Relaxed surfaces of Ca2RuGe2 (C2/m)

Miller indices refer to the conventional cell with roughly a = 11.0 Å, b = 4.4 Å, c = 10.5 Å, beta = 119.9°. A slab's termination, or an adsorbate's site, needn't be the most stable one. Unless it was free, the lattice is the bulk crystal's, which may come from another functional.

A (20-1) slab (12 Ca, 12 Ge and 6 Ru atoms), relaxed in r2SCAN:
30
Lattice="4.3627 0 0 -2.1814 9.067 0 0 0 29.7041" pbc="T T F"
Ca 2.181 7.543 7.666
Ca 2.181 3.641 7.934
Ge 2.181 0.752 8.064
Ge 0 5.725 8.699
Ru 0 1.196 9.043
Ru 0 8.041 9.733
Ge 0 3.489 10.071
Ca 2.181 5.596 10.838
Ge 2.181 8.557 10.769
Ca 2.181 1.703 11.241
Ca 0 7.656 12.985
Ca 0 3.756 13.414
Ge 0 0.796 13.477
Ge 2.181 5.885 14.182
Ru 2.181 1.31 14.448
Ru 2.181 8.181 15.256
Ge 2.181 3.607 15.522
Ge 0 8.696 16.227
Ca 0 5.735 16.29
Ca 0 1.835 16.72
Ca 2.181 7.788 18.463
Ge 2.181 0.934 18.935
Ca 2.181 3.896 18.866
Ge 0 6.003 19.633
Ru 0 1.451 19.971
Ru 0 8.295 20.661
Ge 0 3.767 21.005
Ge 2.181 8.74 21.64
Ca 2.181 5.851 21.77
Ca 2.181 1.948 22.038
